Relaxed structures: P4/nmm ZrSiS(001) on P4/mmm FePt(001)

5 cells of ZrSiS(001) on 9 of FePt(001), with [2-10] along [100]; the film is strained by +3.2% and +3.2% in the plane and −1.9% along its normal. The learned potential PET-MAD placed the film on the substrate, for up to three pairs of terminations. DFT then relaxed up to 6 Å on each side of the interface, with the rest of the substrate held and the rest of the film rigid, and the same atoms of each slab alone.

The interface (36 Fe, 36 Pt, 20 S, 20 Si and 20 Zr atoms), relaxed in r2SCAN+rVV10:
132
Lattice="8.1816 0 0 0 8.1816 0 0 0 43.2" pbc="T T F"
Pt 1.364 1.364 7.219
Pt 4.091 1.364 7.219
Pt 6.818 1.364 7.219
Pt 1.364 4.091 7.219
Pt 4.091 4.091 7.219
Pt 6.818 4.091 7.219
Pt 1.364 6.818 7.219
Pt 4.091 6.818 7.219
Pt 6.818 6.818 7.219
Fe 0 0 9.073
Fe 2.727 0 9.073
Fe 5.454 0 9.073
Fe 0 2.727 9.073
Fe 2.727 2.727 9.073
Fe 5.454 2.727 9.073
Fe 0 5.454 9.073
Fe 2.727 5.454 9.073
Fe 5.454 5.454 9.073
Pt 1.364 1.364 10.928
Pt 4.091 1.364 10.928
Pt 6.818 1.364 10.928
Pt 1.364 4.091 10.928
Pt 4.091 4.091 10.928
Pt 6.818 4.091 10.928
Pt 1.364 6.818 10.928
Pt 4.091 6.818 10.928
Pt 6.818 6.818 10.928
Fe 0 0 12.783
Fe 2.727 0 12.783
Fe 5.454 0 12.783
Fe 0 2.727 12.783
Fe 2.727 2.727 12.783
Fe 5.454 2.727 12.783
Fe 0 5.454 12.783
Fe 2.727 5.454 12.783
Fe 5.454 5.454 12.783
Pt 1.364 1.364 14.637
Pt 4.091 1.364 14.637
Pt 6.818 1.364 14.637
Pt 1.364 4.091 14.637
Pt 4.091 4.091 14.637
Pt 6.818 4.091 14.637
Pt 1.364 6.818 14.637
Pt 4.091 6.818 14.637
Pt 6.818 6.818 14.637
Fe 0.019 2.742 16.463
Fe 2.704 2.721 16.469
Fe 5.453 2.725 16.451
Fe 0.02 5.457 16.483
Fe 2.71 5.473 16.487
Fe 5.459 5.454 16.465
Fe 0.022 8.159 16.477
Fe 2.715 8.172 16.487
Fe 5.438 8.18 16.464
Pt 1.326 1.367 18.327
Pt 4.081 1.397 18.337
Pt 6.796 1.352 18.286
Pt 4.119 4.097 18.287
Pt 6.831 4.052 18.334
Pt 4.1 6.843 18.336
Pt 6.814 6.802 18.3
Pt 1.385 4.08 18.352
Pt 1.365 6.809 18.403
Fe 5.421 0.005 20.138
Fe 2.64 0.147 20.088
Fe 2.765 2.759 20.139
Fe 0.006 5.323 20.103
Fe 2.856 5.423 20.128
Fe 5.545 5.496 20.124
Fe 8.141 2.646 20.191
Fe 5.454 2.751 20.23
Fe 8.058 8.14 20.157
S 6.344 1.171 21.975
S 4.647 4.489 21.999
S 1.422 2.831 22.085
S 7.984 6.182 22.147
S 3.059 7.672 22.167
Zr 0.64 0.393 23.023
Zr 3.867 1.982 22.991
Zr 7.149 3.686 22.981
Zr 2.205 5.277 23.036
Zr 5.516 6.916 23.02
Si 4.699 0.375 25.138
Si 7.958 2.026 25.128
Si 5.51 2.832 25.115
Si 3.061 3.639 25.134
Si 0.587 4.464 25.149
Si 6.325 5.284 25.138
Si 3.874 6.096 25.147
Si 7.152 7.751 25.141
Si 2.25 1.198 25.152
Si 1.421 6.926 25.161
Zr 6.329 1.195 27.305
Zr 1.42 2.831 27.305
Zr 4.692 4.468 27.305
Zr 7.965 6.104 27.305
Zr 3.056 7.74 27.305
S 0.601 0.376 28.147
S 3.873 2.012 28.147
S 7.146 3.648 28.147
S 2.237 5.285 28.147
S 5.51 6.921 28.147
S 6.327 1.194 30.095
S 1.419 2.83 30.095
S 4.691 4.467 30.095
S 7.964 6.103 30.095
S 3.055 7.739 30.095
Zr 0.601 0.374 30.937
Zr 3.874 2.011 30.937
Zr 7.147 3.647 30.937
Zr 2.238 5.284 30.937
Zr 5.51 6.92 30.937
Si 4.691 0.375 33.074
Si 2.237 1.196 33.073
Si 7.964 2.012 33.074
Si 5.509 2.832 33.073
Si 3.055 3.648 33.074
Si 0.6 4.468 33.073
Si 6.328 5.284 33.074
Si 3.873 6.104 33.073
Si 1.419 6.921 33.074
Si 7.146 7.741 33.073
Zr 6.331 1.197 35.211
Zr 1.422 2.833 35.211
Zr 4.694 4.47 35.211
Zr 7.967 6.106 35.211
Zr 3.058 7.742 35.211
S 0.601 0.378 36.106
S 3.874 2.014 36.106
S 7.147 3.651 36.106
S 2.238 5.287 36.106
S 5.51 6.923 36.106

The strained slab of P4/nmm ZrSiS(001) alone (20 S, 20 Si and 20 Zr atoms), relaxed in r2SCAN+rVV10:
60
Lattice="8.1816 0 0 0 8.1816 0 0 0 28" pbc="T T F"
S 6.319 1.174 6.954
S 1.41 2.81 6.954
S 4.682 4.446 6.954
S 7.955 6.083 6.954
S 3.046 7.719 6.954
Zr 0.592 0.356 7.89
Zr 3.864 1.992 7.89
Zr 7.137 3.628 7.89
Zr 2.228 5.265 7.89
Zr 5.5 6.901 7.89
Si 4.682 0.356 10.026
Si 2.228 1.173 10.026
Si 7.955 1.992 10.026
Si 5.501 2.809 10.026
Si 3.046 3.628 10.026
Si 0.592 4.446 10.026
Si 6.319 5.265 10.026
Si 3.864 6.082 10.026
Si 1.41 6.901 10.026
Si 7.137 7.718 10.026
Zr 6.319 1.173 12.191
Zr 1.41 2.81 12.191
Zr 4.683 4.446 12.191
Zr 7.955 6.082 12.191
Zr 3.046 7.719 12.191
S 0.591 0.354 13.033
S 3.864 1.99 13.033
S 7.136 3.627 13.033
S 2.228 5.263 13.033
S 5.5 6.899 13.033
S 6.318 1.172 14.981
S 1.409 2.809 14.981
S 4.682 4.445 14.981
S 7.954 6.081 14.981
S 3.045 7.718 14.981
Zr 0.592 0.353 15.822
Zr 3.865 1.989 15.822
Zr 7.137 3.626 15.822
Zr 2.228 5.262 15.822
Zr 5.501 6.898 15.822
Si 4.682 0.354 17.96
Si 2.227 1.174 17.959
Si 7.955 1.99 17.96
Si 5.5 2.81 17.959
Si 3.046 3.626 17.96
Si 0.591 4.446 17.959
Si 6.318 5.263 17.96
Si 3.864 6.083 17.959
Si 1.409 6.899 17.96
Si 7.136 7.719 17.959
Zr 6.321 1.175 20.097
Zr 1.412 2.812 20.097
Zr 4.685 4.448 20.097
Zr 7.957 6.084 20.097
Zr 3.049 7.721 20.097
S 0.592 0.356 20.992
S 3.864 1.993 20.992
S 7.137 3.629 20.992
S 2.228 5.265 20.992
S 5.501 6.902 20.992

The interface (36 Fe, 36 Pt, 20 S, 20 Si and 20 Zr atoms), relaxed in r2SCAN+rVV10:
132
Lattice="8.1816 0 0 0 8.1816 0 0 0 43.2" pbc="T T F"
Fe 0 0 7.088
Fe 2.727 0 7.088
Fe 5.454 0 7.088
Fe 0 2.727 7.088
Fe 2.727 2.727 7.088
Fe 5.454 2.727 7.088
Fe 0 5.454 7.088
Fe 2.727 5.454 7.088
Fe 5.454 5.454 7.088
Pt 1.364 1.364 8.943
Pt 4.091 1.364 8.943
Pt 6.818 1.364 8.943
Pt 1.364 4.091 8.943
Pt 4.091 4.091 8.943
Pt 6.818 4.091 8.943
Pt 1.364 6.818 8.943
Pt 4.091 6.818 8.943
Pt 6.818 6.818 8.943
Fe 0 0 10.797
Fe 2.727 0 10.797
Fe 5.454 0 10.797
Fe 0 2.727 10.797
Fe 2.727 2.727 10.797
Fe 5.454 2.727 10.797
Fe 0 5.454 10.797
Fe 2.727 5.454 10.797
Fe 5.454 5.454 10.797
Pt 1.364 1.364 12.652
Pt 4.091 1.364 12.652
Pt 6.818 1.364 12.652
Pt 1.364 4.091 12.652
Pt 4.091 4.091 12.652
Pt 6.818 4.091 12.652
Pt 1.364 6.818 12.652
Pt 4.091 6.818 12.652
Pt 6.818 6.818 12.652
Fe 0 0 14.507
Fe 2.727 0 14.507
Fe 5.454 0 14.507
Fe 0 2.727 14.507
Fe 2.727 2.727 14.507
Fe 5.454 2.727 14.507
Fe 0 5.454 14.507
Fe 2.727 5.454 14.507
Fe 5.454 5.454 14.507
Pt 1.361 1.362 16.344
Pt 4.086 1.366 16.341
Pt 1.367 6.817 16.348
Pt 4.093 6.825 16.345
Pt 6.822 1.361 16.366
Pt 1.366 4.096 16.379
Pt 4.085 4.083 16.37
Pt 6.814 4.091 16.359
Pt 6.81 6.822 16.386
Fe 2.728 0.013 18.224
Fe 5.416 0.061 18.223
Fe 0.024 2.711 18.215
Fe 2.698 2.686 18.221
Fe 5.445 2.672 18.221
Fe 5.384 5.45 18.215
Fe 0.004 5.487 18.207
Fe 2.78 5.495 18.218
Fe 0.043 8.167 18.219
Pt 6.803 4.089 19.942
Pt 6.785 1.359 20.047
Pt 1.341 4.07 19.989
Pt 4.071 4.13 20.035
Pt 1.386 6.811 20.039
Pt 6.848 6.809 19.977
Pt 1.362 1.348 20.061
Pt 4.067 1.382 20.071
Pt 4.114 6.849 20.058
S 0.128 0.979 22.116
S 3.51 2.585 22.117
S 6.712 4.2 22.25
S 1.739 5.818 22.167
S 5.069 7.397 22.171
Zr 2.612 0.097 22.926
Zr 5.882 1.748 22.971
Zr 0.973 3.376 22.965
Zr 4.257 5.018 22.981
Zr 7.521 6.646 22.973
Si 6.701 0.107 25.125
Si 4.24 0.919 25.121
Si 1.799 1.736 25.115
Si 7.522 2.559 25.136
Si 5.064 3.377 25.139
Si 2.611 4.193 25.125
Si 0.158 5.015 25.138
Si 5.884 5.835 25.142
Si 3.421 6.655 25.128
Si 0.977 7.478 25.122
Zr 0.156 0.924 27.296
Zr 3.429 2.56 27.296
Zr 6.701 4.197 27.296
Zr 1.792 5.833 27.296
Zr 5.065 7.469 27.296
S 2.61 0.105 28.138
S 5.882 1.741 28.138
S 0.973 3.377 28.138
S 4.246 5.014 28.138
S 7.518 6.65 28.138
S 0.155 0.923 30.085
S 3.427 2.559 30.085
S 6.7 4.196 30.085
S 1.791 5.832 30.085
S 5.064 7.468 30.085
Zr 2.61 0.103 30.927
Zr 5.883 1.74 30.927
Zr 0.974 3.376 30.927
Zr 4.246 5.013 30.927
Zr 7.519 6.649 30.927
Si 6.7 0.104 33.065
Si 4.245 0.924 33.064
Si 1.791 1.741 33.065
Si 7.518 2.561 33.064
Si 5.064 3.377 33.065
Si 2.609 4.197 33.064
Si 0.155 5.013 33.065
Si 5.882 5.833 33.064
Si 3.428 6.65 33.065
Si 0.973 7.47 33.064
Zr 0.158 0.926 35.202
Zr 3.43 2.562 35.202
Zr 6.703 4.199 35.202
Zr 1.794 5.835 35.202
Zr 5.067 7.471 35.202
S 2.61 0.107 36.097
S 5.883 1.744 36.097
S 0.974 3.38 36.097
S 4.246 5.016 36.097
S 7.519 6.652 36.097
